Relaxed structures from a DFT study of an O vacancy holding one H in amorphous In-Zn oxide (In:Zn = 2:1)

They can include metastable forms and reference structures, such as a clean host or a free molecule. Learned potentials proposed many of the starting structures, and made any amorphous part.

A periodic cell (HIn48O95Zn24, charge +1), relaxed in HSE06:
168
Lattice="13.0295 0 0 0 13.0295 0 0 0 13.0295" pbc="T T T"
O 0.157 2.078 0.149
O 0.308 11.883 0.125
H 9.974 1.831 0.369
O 10.998 5.275 0.353
O 7.088 6.235 0.437
O 0.387 6.718 0.553
O 9.383 2.519 0.718
Zn 1.705 5.254 0.732
In 7.475 1.583 0.78
In 2.18 2.186 0.761
O 3.186 6.602 0.815
O 10.181 7.983 0.791
O 8.128 9.767 0.946
O 4.302 1.893 1.044
In 12.276 10.346 1.028
O 5.359 10.233 1.117
Zn 2.058 11.839 1.055
In 6.545 8.288 1.162
Zn 4.781 12.985 1.339
In 12.493 0.562 1.42
In 1.742 8.246 1.429
In 7.022 4.544 1.634
O 6.829 12.684 1.633
In 10.737 3.778 1.823
In 11.713 6.823 1.772
O 1.566 0.545 1.98
O 2.242 3.907 1.973
O 11.523 11.871 2.138
O 8.966 4.977 2.269
O 12.773 8.79 2.253
O 2.285 10.252 2.262
Zn 9.297 8.998 2.443
O 6.767 2.511 2.516
O 11.559 2.038 2.64
Zn 4.762 2.836 2.68
In 3.922 6.366 2.738
O 5.35 4.794 2.833
O 7.854 7.747 2.892
O 11.904 5.059 3
O 5.119 8.084 2.957
In 4.402 10.26 2.955
O 4.226 12.375 3.063
O 2.114 7.31 3.31
O 10.533 7.654 3.422
O 8.996 0.42 3.513
In 7.569 11.842 3.466
Zn 2.713 0.419 3.62
Zn 10.433 11.967 3.665
Zn 2.297 3.799 3.9
O 9.2 10.467 3.913
O 3.43 2.233 3.988
In 9.043 6.203 3.954
Zn 1.744 10.675 4.133
O 6.214 10.412 4.186
In 12.153 8.56 4.345
In 10.55 1.727 4.441
In 7.422 1.812 4.385
In 6.642 8.339 4.452
O 3.572 5.43 4.636
O 8.979 3.076 4.688
O 1.588 12.477 4.875
In 12.178 4.766 5.037
O 3.607 10.284 4.954
In 5.537 4.939 5.096
O 7.129 6.26 5.062
O 11.37 12.956 5.071
In 1.8 6.484 5.212
O 0.621 9.609 5.228
O 6.87 12.975 5.17
O 12.77 6.792 5.307
O 5.934 2.951 5.404
O 1.272 4.359 5.463
Zn 5.209 11.718 5.509
O 10.203 5.639 5.628
Zn 0.104 0.353 5.676
Zn 4.32 1.879 5.664
O 11.458 3.038 5.878
Zn 9.256 9.784 5.9
O 11.047 9.063 6.094
O 7.699 8.571 6.238
O 4.119 0.1 6.285
In 9.524 3.768 6.597
In 3.242 9.117 6.553
Zn 2.472 12.259 6.65
O 1.019 1.634 6.828
Zn 10.674 12.485 6.925
In 11.189 7.062 7.006
O 9.411 0.966 7.093
O 2.341 7.302 7.054
O 5.367 5.454 7.213
In 12.909 10.032 7.166
In 7.602 12.809 7.217
In 2 3.439 7.339
O 7.723 4.404 7.261
In 7.402 6.447 7.313
O 4.943 8.309 7.332
O 9.182 11.212 7.251
O 2.009 10.471 7.447
O 5.894 11.332 7.413
O 12.575 12.107 7.387
O 3.936 2.706 7.478
Zn 6.513 9.494 7.451
O 12.572 5.435 7.695
In 6.009 3.405 7.809
O 6.423 1.367 7.959
O 9.354 6.854 7.998
Zn 4.416 0.788 8.16
O 12.575 8.218 8.16
In 4.093 6.633 8.365
Zn 0.926 6.63 8.472
In 0.589 0.609 8.607
O 10.106 3.58 8.568
In 12.149 3.721 8.692
O 2.576 5.14 8.677
O 2.548 12.877 8.697
Zn 10.058 1.486 8.817
O 11.965 1.663 9.279
O 7.155 9.635 9.265
Zn 2.146 10.87 9.324
O 1.176 2.993 9.372
O 7.656 12.427 9.364
In 9.102 10.885 9.452
O 6.771 6.573 9.6
In 5.745 11.393 9.61
O 6.242 3.257 9.915
O 0.381 10.313 9.894
O 4.99 0.35 10.046
In 9.235 7.054 9.99
O 10.086 9.143 9.963
O 10.772 12.212 10.007
In 6.983 1.294 10.154
In 12.144 8.615 10.237
O 3.851 7.475 10.266
O 0.702 7.109 10.419
O 3.678 10.917 10.401
O 9.071 1.801 10.483
In 2.664 4.09 10.52
Zn 9.761 3.651 10.575
In 6.41 8.376 10.721
O 0.885 0.288 10.77
O 11.755 3.938 10.819
In 3.109 0.108 10.96
O 11.059 6.95 11.035
Zn 2.184 8.092 11.043
In 6.663 4.885 11.073
In 12.504 11.712 11.145
In 0.002 2.268 11.165
O 8.748 5.169 11.187
O 4.474 4.779 11.531
O 6.043 10.517 11.499
In 9.822 0.148 11.699
O 3.048 2.216 11.671
O 8.279 7.893 11.667
O 8.895 11.22 11.729
In 12.529 5.699 11.782
O 1.266 4.502 11.989
O 7.303 0.44 12.131
O 11.7 9.881 12.143
Zn 4.197 6.593 12.164
In 9.638 9.364 12.261
Zn 4.774 2.947 12.431
In 4.152 10.151 12.393
O 5.316 8.117 12.462
O 2.319 9.143 12.617
O 6.625 3.418 12.873
O 3.564 12.253 12.897
In 9.156 6.286 12.994
In 7.182 11.409 12.98

A periodic cell (HIn48O95Zn24, charge +1), relaxed in r2SCAN:
168
Lattice="13.0295 0 0 0 13.0295 0 0 0 13.0295" pbc="T T T"
In 9.043 6.339 0.133
In 7.191 11.385 0.126
O 0.127 2.124 0.191
O 0.191 11.903 0.226
O 9.569 2.511 0.281
O 11.008 5.365 0.32
O 6.79 6.221 0.419
O 0.419 6.75 0.613
In 7.715 1.613 0.742
In 2.176 2.239 0.769
Zn 1.722 5.278 0.784
O 10.241 8.055 0.799
O 3.215 6.593 0.937
O 4.284 1.946 1.048
O 8.077 9.656 0.965
In 12.221 10.23 0.991
Zn 2.049 11.854 1.027
O 5.381 10.32 1.15
H 10.28 11.893 1.094
In 6.466 8.302 1.24
Zn 4.813 0.042 1.323
In 12.534 0.587 1.442
In 1.792 8.279 1.434
In 10.719 3.697 1.612
In 6.947 4.507 1.608
O 6.856 12.788 1.658
In 11.721 6.804 1.821
O 11.019 11.867 1.782
O 1.576 0.545 1.978
O 2.212 3.926 2.027
O 8.926 5.07 2.075
O 12.802 8.834 2.334
O 2.27 10.304 2.251
O 6.795 2.51 2.462
Zn 9.272 8.965 2.467
O 11.52 1.983 2.572
Zn 4.764 2.821 2.709
O 5.324 4.776 2.891
O 11.801 4.965 2.939
In 3.895 6.38 2.88
O 7.801 7.737 2.94
O 5.057 8.141 2.993
In 4.391 10.339 2.984
O 4.284 12.467 3.051
O 2.091 7.369 3.393
O 8.972 0.433 3.48
O 10.533 7.653 3.452
In 7.509 11.857 3.501
Zn 2.724 0.414 3.618
Zn 10.365 11.963 3.662
Zn 2.287 3.784 3.941
In 9.036 6.166 3.926
O 9.185 10.459 3.882
O 3.421 2.224 3.996
Zn 1.663 10.738 4.094
O 6.191 10.421 4.261
In 10.504 1.729 4.362
In 7.388 1.846 4.37
In 12.195 8.575 4.398
O 8.955 3.153 4.571
In 6.542 8.301 4.571
O 3.552 5.394 4.74
O 1.504 12.534 4.827
O 3.547 10.514 4.925
In 12.148 4.705 4.966
O 11.394 12.927 4.955
In 5.566 4.932 5.122
O 7.175 6.233 5.079
O 6.852 13.012 5.197
In 1.752 6.445 5.262
O 12.723 6.75 5.303
O 0.781 9.531 5.316
O 5.896 2.919 5.439
O 1.222 4.324 5.468
O 10.216 5.614 5.62
Zn 5.196 11.743 5.57
Zn 0.066 0.485 5.663
Zn 4.245 1.895 5.698
O 11.476 2.933 5.785
Zn 9.288 9.728 5.796
O 11.106 9.122 6.13
O 4.095 0.114 6.348
O 7.768 8.576 6.271
In 3.054 9.149 6.33
In 9.543 3.743 6.53
Zn 2.412 12.313 6.605
O 4.952 8.315 6.73
O 1.093 1.601 6.85
Zn 10.699 12.57 6.873
In 11.26 7.016 7.037
O 9.425 1.019 7.074
O 2.306 7.341 7.075
O 9.206 11.248 7.098
O 7.721 4.35 7.207
O 5.431 5.487 7.22
In 7.632 12.85 7.22
In 7.528 6.424 7.31
In 12.941 10.079 7.263
In 1.946 3.487 7.389
Zn 6.406 9.48 7.355
O 12.549 12.177 7.365
O 3.91 2.71 7.519
O 2.053 10.56 7.457
O 5.983 11.388 7.459
O 12.679 5.426 7.75
In 5.977 3.418 7.793
O 6.46 1.359 8.028
O 9.437 6.91 8.038
Zn 4.358 0.794 8.206
In 4.113 6.745 8.159
O 12.632 8.204 8.18
O 10.095 3.712 8.497
In 0.542 0.631 8.639
Zn 0.996 6.633 8.556
O 2.649 5.206 8.691
Zn 10.006 1.762 8.767
O 2.536 12.933 8.812
In 12.066 3.853 8.898
In 9.111 10.606 9.092
O 7.118 9.562 9.172
O 11.91 1.681 9.342
Zn 2.223 10.864 9.34
O 1.151 3.076 9.422
O 7.863 12.34 9.518
O 6.995 6.507 9.611
In 5.813 11.377 9.649
O 0.368 10.385 9.735
O 6.07 3.309 9.913
O 4.191 7.797 9.946
O 5.018 0.328 10.06
In 9.26 6.884 10.071
O 10.06 9.117 10.083
O 10.701 12.008 10.061
In 6.864 1.4 10.165
In 12.269 8.585 10.252
O 8.999 1.876 10.448
O 3.759 10.91 10.412
In 2.72 4.171 10.539
O 0.937 7.159 10.486
In 6.342 8.294 10.665
O 0.818 0.278 10.846
O 11.225 6.849 10.801
In 3.099 0.136 10.969
O 11.703 3.877 11.019
Zn 2.563 8.03 10.995
In 6.715 4.867 11.076
In 12.493 11.669 11.124
In 0.087 2.303 11.195
In 9.26 12.967 11.188
O 8.787 5.104 11.401
Zn 9.796 3.409 11.486
O 6.22 10.52 11.529
O 4.507 4.827 11.619
O 3.053 2.241 11.655
O 8.277 7.868 11.727
In 12.584 5.712 11.841
O 1.301 4.484 12.046
O 7.306 0.408 12.09
O 11.791 9.806 12.068
In 9.619 9.42 12.259
Zn 4.794 2.933 12.425
In 4.209 10.19 12.397
O 5.253 8.187 12.471
Zn 4.575 6.427 12.63
O 2.382 9.127 12.581
O 9.364 11.537 12.699
O 6.664 3.351 12.812
O 3.564 12.287 12.902

A periodic cell (HIn48O95Zn24, charge +1), relaxed in HSE06:
168
Lattice="13.0295 0 0 0 13.0295 0 0 0 13.0295" pbc="T T T"
O 0.156 2.099 0.147
In 9.03 6.344 0.124
In 7.191 11.379 0.134
O 0.187 11.908 0.224
O 9.54 2.535 0.299
O 10.99 5.365 0.316
O 6.817 6.243 0.455
O 0.408 6.751 0.623
In 7.695 1.629 0.733
In 2.179 2.233 0.763
Zn 1.718 5.28 0.794
O 10.221 8.042 0.79
O 4.279 1.949 1.043
O 3.224 6.583 0.954
O 8.066 9.65 0.959
In 12.235 10.24 0.986
Zn 2.051 11.849 1.034
H 10.289 11.891 1.088
In 6.466 8.309 1.239
O 5.367 10.307 1.155
Zn 4.806 0.037 1.314
In 12.541 0.602 1.415
In 1.789 8.27 1.444
In 10.69 3.714 1.62
In 6.95 4.516 1.616
O 6.858 12.78 1.653
In 11.706 6.803 1.802
O 11.026 11.866 1.767
O 1.566 0.551 1.969
O 2.184 3.903 2.022
O 8.918 5.071 2.097
O 12.794 8.845 2.325
O 2.275 10.292 2.257
O 11.5 1.979 2.531
O 6.8 2.511 2.46
Zn 9.272 8.973 2.46
Zn 4.764 2.828 2.703
O 5.329 4.782 2.889
O 11.795 4.969 2.926
In 3.913 6.397 2.888
O 7.814 7.748 2.948
O 5.079 8.141 3.007
In 4.391 10.338 2.988
O 4.259 12.451 3.031
O 2.1 7.359 3.393
O 10.543 7.646 3.433
O 8.969 0.434 3.481
In 7.511 11.868 3.502
Zn 2.717 0.42 3.61
Zn 10.361 11.977 3.643
Zn 2.295 3.782 3.941
In 9.037 6.185 3.922
O 9.178 10.474 3.879
O 3.429 2.223 4
Zn 1.679 10.719 4.109
In 10.515 1.734 4.334
O 6.195 10.432 4.252
In 7.391 1.845 4.364
In 12.195 8.549 4.389
O 8.96 3.12 4.586
In 6.576 8.319 4.553
O 3.565 5.402 4.731
O 1.517 12.527 4.832
In 12.154 4.72 4.944
O 3.558 10.471 4.937
O 11.389 12.942 4.949
In 5.57 4.938 5.126
O 7.17 6.242 5.077
O 6.87 13.018 5.199
In 1.762 6.439 5.259
O 12.736 6.74 5.301
O 0.743 9.539 5.304
O 5.908 2.931 5.426
O 1.233 4.329 5.48
O 10.217 5.624 5.604
Zn 5.215 11.735 5.584
Zn 0.073 0.467 5.661
Zn 4.269 1.888 5.694
O 11.476 2.954 5.735
Zn 9.284 9.728 5.8
O 11.093 9.088 6.106
O 4.106 0.105 6.346
O 7.748 8.579 6.269
In 3.079 9.146 6.376
In 9.556 3.759 6.509
Zn 2.426 12.303 6.601
O 4.932 8.321 6.838
O 1.078 1.599 6.867
Zn 10.691 12.556 6.861
In 11.251 7.02 7.04
O 9.422 0.986 7.103
O 2.31 7.333 7.061
O 9.204 11.228 7.122
O 7.73 4.347 7.19
O 5.437 5.482 7.224
In 12.939 10.069 7.232
In 7.635 12.847 7.228
In 7.529 6.408 7.31
In 1.959 3.467 7.397
Zn 6.413 9.476 7.387
O 12.544 12.153 7.364
O 3.922 2.71 7.508
O 2.041 10.552 7.455
O 6.002 11.392 7.478
In 5.995 3.413 7.785
O 12.643 5.454 7.777
O 6.468 1.357 8.029
O 9.428 6.901 8.042
Zn 4.362 0.795 8.203
In 4.111 6.726 8.177
O 12.606 8.233 8.175
O 10.116 3.692 8.459
Zn 0.984 6.645 8.547
In 0.533 0.606 8.631
O 2.654 5.193 8.69
Zn 10.015 1.76 8.775
O 2.532 12.934 8.815
In 12.065 3.863 8.902
In 9.107 10.614 9.112
O 7.112 9.571 9.208
O 11.931 1.688 9.332
Zn 2.215 10.878 9.34
O 1.146 3.104 9.423
O 7.861 12.335 9.535
O 6.998 6.504 9.616
In 5.813 11.379 9.668
O 0.376 10.379 9.775
O 6.109 3.304 9.897
O 4.188 7.754 9.97
O 5.019 0.328 10.058
In 9.265 6.893 10.072
O 10.061 9.133 10.088
O 10.699 12.019 10.095
In 6.869 1.393 10.158
In 12.264 8.592 10.249
O 3.763 10.903 10.408
O 9.005 1.863 10.456
In 2.704 4.188 10.545
O 0.924 7.181 10.469
In 6.339 8.279 10.665
O 0.814 0.266 10.826
O 11.225 6.86 10.803
In 3.101 0.142 10.966
O 11.708 3.873 11.014
Zn 2.55 8.032 11.001
In 6.72 4.859 11.056
In 12.491 11.664 11.129
In 0.085 2.289 11.163
In 9.243 12.961 11.197
O 8.777 5.111 11.398
Zn 9.791 3.41 11.497
O 6.207 10.543 11.549
O 4.515 4.833 11.6
O 3.043 2.248 11.651
O 8.285 7.871 11.711
In 12.569 5.714 11.842
O 1.301 4.532 12.038
O 7.302 0.428 12.093
O 11.78 9.81 12.082
In 9.619 9.416 12.26
Zn 4.783 2.954 12.428
In 4.212 10.188 12.396
O 5.274 8.184 12.468
Zn 4.573 6.429 12.634
O 2.408 9.11 12.605
O 9.342 11.527 12.693
O 6.653 3.378 12.825
O 3.552 12.284 12.887

A periodic cell (HIn48O95Zn24, charge +1), relaxed in r2SCAN:
168
Lattice="13.0295 0 0 0 13.0295 0 0 0 13.0295" pbc="T T T"
In 8.998 6.288 0.116
In 7.192 11.369 0.086
O 0.137 2.086 0.224
O 0.045 11.957 0.202
O 9.557 2.532 0.306
O 11.006 5.305 0.288
O 6.767 6.236 0.46
O 0.427 6.722 0.576
In 7.722 1.596 0.733
In 2.208 2.267 0.694
O 10.156 7.911 0.74
Zn 1.737 5.293 0.793
O 8.026 9.636 0.945
Zn 1.966 11.827 0.9
O 4.325 1.952 1.003
O 3.216 6.625 0.954
O 5.311 10.334 1.16
In 12.011 10.371 1.153
Zn 4.816 0.03 1.286
In 6.434 8.333 1.271
In 1.747 8.32 1.418
In 12.674 0.566 1.642
In 10.755 3.684 1.619
In 6.957 4.495 1.612
H 10.294 10.425 1.639
O 6.894 12.771 1.627
In 11.706 6.819 1.754
O 1.739 0.557 1.886
O 2.253 3.924 2.002
O 8.924 5.071 2.094
O 2.213 10.37 2.224
O 12.807 8.768 2.255
Zn 9.311 9.053 2.425
O 6.802 2.497 2.452
O 11.569 2.014 2.621
Zn 4.761 2.826 2.672
O 12.348 11.771 2.811
O 5.329 4.782 2.88
O 11.833 4.995 2.905
In 3.905 6.409 2.886
O 7.825 7.825 2.971
O 5.047 8.171 3.016
In 4.312 10.421 3.005
O 4.375 12.537 3.059
O 9.112 0.358 3.388
O 2.128 7.433 3.433
O 10.547 7.684 3.407
In 7.639 11.844 3.472
Zn 2.783 0.431 3.564
Zn 10.627 11.886 3.738
Zn 1.032 11.02 3.752
Zn 2.287 3.773 3.913
In 9.03 6.248 3.9
O 3.446 2.246 3.983
O 9.272 10.508 3.974
O 6.23 10.459 4.192
In 12.214 8.567 4.341
In 10.496 1.705 4.377
In 7.377 1.832 4.358
O 8.941 3.111 4.586
In 6.531 8.354 4.584
O 3.561 5.383 4.722
O 1.479 12.652 4.747
In 12.128 4.723 4.931
O 3.613 10.663 4.988
In 5.581 4.935 5.103
O 7.172 6.254 5.063
In 1.747 6.393 5.231
O 0.743 9.679 5.189
O 6.954 13.003 5.185
O 11.364 13.018 5.161
O 12.732 6.76 5.286
O 5.895 2.921 5.431
O 1.213 4.308 5.429
Zn 5.296 11.781 5.544
O 10.2 5.643 5.587
Zn 0.085 0.546 5.713
Zn 4.227 1.904 5.696
O 11.451 2.983 5.771
Zn 9.306 9.743 5.835
In 2.963 9.131 6.11
O 11.13 9.095 6.109
O 4.104 0.119 6.328
O 7.764 8.585 6.292
Zn 2.545 12.057 6.265
In 9.544 3.765 6.524
O 4.918 8.345 6.611
O 1.013 1.701 6.918
In 11.278 7.024 7.027
O 2.291 7.363 7.003
Zn 10.716 12.595 7.003
O 9.416 1.037 7.148
O 7.717 4.354 7.21
O 5.429 5.505 7.196
In 12.943 10.074 7.223
O 9.237 11.239 7.157
In 7.661 12.853 7.247
In 7.537 6.432 7.293
Zn 6.361 9.483 7.342
In 1.935 3.517 7.406
O 2.056 10.515 7.39
O 6.008 11.4 7.446
O 12.58 12.151 7.417
O 3.895 2.72 7.508
O 12.712 5.418 7.727
In 5.963 3.416 7.772
O 6.448 1.362 8.012
O 9.451 6.9 8.019
In 4.107 6.802 8.083
Zn 4.313 0.764 8.183
O 12.652 8.211 8.174
O 10.124 3.757 8.49
Zn 1 6.651 8.54
In 0.576 0.587 8.645
O 2.662 5.239 8.66
Zn 10.028 1.815 8.793
In 12.099 3.851 8.899
O 2.564 12.937 8.862
In 9.111 10.583 9.135
O 7.102 9.555 9.155
O 11.94 1.685 9.335
Zn 2.245 10.874 9.261
O 1.159 3.127 9.464
O 7.853 12.336 9.501
O 6.996 6.501 9.581
In 5.798 11.368 9.634
O 0.413 10.369 9.765
O 6.043 3.303 9.901
O 4.21 7.807 9.895
O 5.025 0.317 10.046
O 10.739 12.021 10.031
In 6.854 1.398 10.144
In 9.292 6.883 10.054
O 10.099 9.085 10.066
In 12.31 8.581 10.279
O 3.76 10.873 10.375
O 8.999 1.895 10.455
In 2.719 4.208 10.531
O 0.982 7.148 10.468
O 11.28 6.795 10.722
In 6.351 8.29 10.66
O 0.814 0.26 10.847
In 3.101 0.136 10.951
O 11.712 3.843 11.024
In 6.715 4.868 11.027
Zn 2.594 8.05 10.964
In 9.251 12.965 11.125
In 0.073 2.255 11.214
In 12.487 11.616 11.158
O 8.778 5.092 11.376
Zn 9.809 3.412 11.517
O 6.186 10.512 11.513
O 3.085 2.255 11.623
O 4.515 4.85 11.605
O 8.271 7.85 11.676
In 12.591 5.676 11.841
O 7.292 0.441 12.066
O 1.328 4.469 12.067
O 11.827 9.748 12.125
In 9.658 9.363 12.268
Zn 4.829 2.938 12.383
In 4.202 10.186 12.379
O 9.22 11.413 12.437
O 5.255 8.182 12.461
O 2.388 9.123 12.564
Zn 4.595 6.422 12.663
O 6.684 3.377 12.799
O 3.543 12.284 12.862

A periodic cell (HIn48O95Zn24, charge +1), relaxed in HSE06:
168
Lattice="13.0295 0 0 0 13.0295 0 0 0 13.0295" pbc="T T T"
In 8.985 6.297 0.109
In 7.188 11.361 0.096
O 0.16 2.069 0.185
O 0.034 11.953 0.196
O 9.529 2.55 0.319
O 10.987 5.309 0.285
O 6.794 6.253 0.487
O 0.412 6.722 0.577
In 7.702 1.612 0.725
In 2.205 2.264 0.698
O 10.144 7.908 0.729
Zn 1.734 5.299 0.797
Zn 1.96 11.817 0.899
O 4.317 1.947 1.007
O 3.229 6.611 0.951
O 8.008 9.637 0.955
In 12.004 10.373 1.145
O 5.279 10.316 1.174
Zn 4.802 0.014 1.289
In 6.428 8.339 1.27
In 1.733 8.314 1.424
In 12.671 0.575 1.608
In 10.724 3.703 1.623
In 6.959 4.505 1.616
H 10.284 10.46 1.594
O 6.895 12.764 1.622
In 11.695 6.821 1.736
O 1.724 0.559 1.871
O 2.226 3.909 2
O 8.916 5.066 2.109
O 12.795 8.778 2.242
O 2.206 10.364 2.231
Zn 9.317 9.053 2.412
O 6.812 2.498 2.453
O 11.547 2.012 2.571
Zn 4.769 2.825 2.673
O 12.321 11.802 2.776
O 5.334 4.783 2.875
O 11.814 5.003 2.898
In 3.92 6.418 2.875
O 7.846 7.811 2.961
O 5.073 8.159 3.041
In 4.297 10.409 3.021
O 4.345 12.511 3.056
O 9.106 0.364 3.396
O 2.116 7.388 3.389
O 10.552 7.67 3.386
Zn 2.771 0.448 3.544
In 7.639 11.854 3.471
Zn 0.988 11.026 3.727
Zn 10.614 11.913 3.72
Zn 2.306 3.787 3.918
In 9.04 6.247 3.895
O 3.451 2.249 3.988
O 9.267 10.521 3.963
O 6.239 10.462 4.183
In 10.517 1.717 4.345
In 12.193 8.546 4.334
In 7.391 1.831 4.353
In 6.597 8.37 4.546
O 8.953 3.083 4.597
O 3.582 5.413 4.709
O 1.477 12.649 4.727
In 12.147 4.75 4.915
O 3.643 10.584 5.024
In 5.585 4.939 5.102
O 7.171 6.258 5.062
O 11.366 0.012 5.154
In 1.768 6.422 5.223
O 0.643 9.727 5.157
O 6.969 13.009 5.186
O 12.752 6.763 5.287
O 5.906 2.927 5.409
O 1.239 4.337 5.446
O 10.208 5.655 5.575
Zn 5.323 11.769 5.559
Zn 0.097 0.542 5.713
Zn 4.255 1.881 5.689
O 11.463 3.01 5.715
Zn 9.306 9.755 5.833
O 11.1 9.048 6.098
Zn 2.557 12.012 6.199
O 4.103 0.093 6.322
O 7.759 8.587 6.274
In 3.096 9.128 6.28
In 9.569 3.779 6.5
O 4.945 8.32 6.813
O 1 1.703 6.938
In 11.265 7.032 7.036
O 2.321 7.346 7.004
Zn 10.712 12.591 6.985
O 9.412 1.01 7.174
O 7.732 4.339 7.184
O 5.438 5.475 7.199
In 12.934 10.069 7.162
O 9.237 11.226 7.18
In 7.536 6.402 7.29
In 7.666 12.848 7.256
In 1.957 3.496 7.412
Zn 6.421 9.479 7.387
O 2.04 10.515 7.389
O 12.576 12.133 7.421
O 3.91 2.709 7.491
O 6.032 11.395 7.464
In 5.988 3.396 7.755
O 12.671 5.454 7.759
O 6.447 1.349 8.01
O 9.435 6.883 8.025
In 4.126 6.741 8.148
Zn 4.303 0.752 8.177
O 12.636 8.25 8.162
O 10.149 3.74 8.45
Zn 0.988 6.671 8.526
In 0.567 0.571 8.642
O 2.669 5.209 8.666
Zn 10.035 1.817 8.8
In 12.103 3.86 8.902
O 2.557 12.95 8.89
O 7.117 9.573 9.209
In 9.121 10.606 9.161
O 11.956 1.694 9.328
Zn 2.229 10.899 9.269
O 1.153 3.146 9.465
O 7.851 12.34 9.514
O 6.987 6.498 9.584
In 5.798 11.369 9.655
O 0.428 10.369 9.822
O 6.089 3.298 9.877
O 5.022 0.313 10.048
O 4.207 7.739 9.952
In 6.854 1.388 10.135
In 9.297 6.899 10.054
O 10.102 9.098 10.06
O 10.733 12.037 10.072
In 12.306 8.596 10.269
O 0.966 7.173 10.445
O 3.772 10.84 10.357
O 9 1.888 10.46
In 2.701 4.214 10.543
O 11.276 6.816 10.732
In 6.352 8.28 10.666
O 0.801 0.26 10.837
In 3.1 0.154 10.955
O 11.714 3.845 11.018
In 6.72 4.858 11.006
Zn 2.571 8.054 10.977
In 9.231 12.968 11.136
In 0.066 2.249 11.189
In 12.483 11.617 11.166
O 8.767 5.103 11.375
Zn 9.799 3.417 11.525
O 6.167 10.537 11.538
O 3.072 2.265 11.632
O 4.523 4.846 11.584
O 8.28 7.856 11.662
In 12.573 5.682 11.84
O 7.29 0.463 12.068
O 1.321 4.517 12.055
O 11.81 9.755 12.127
In 9.661 9.362 12.261
Zn 4.816 2.957 12.401
In 4.202 10.184 12.378
O 9.181 11.393 12.408
O 5.279 8.181 12.465
Zn 4.59 6.428 12.643
O 2.408 9.11 12.592
O 6.672 3.399 12.813
O 3.526 12.277 12.843
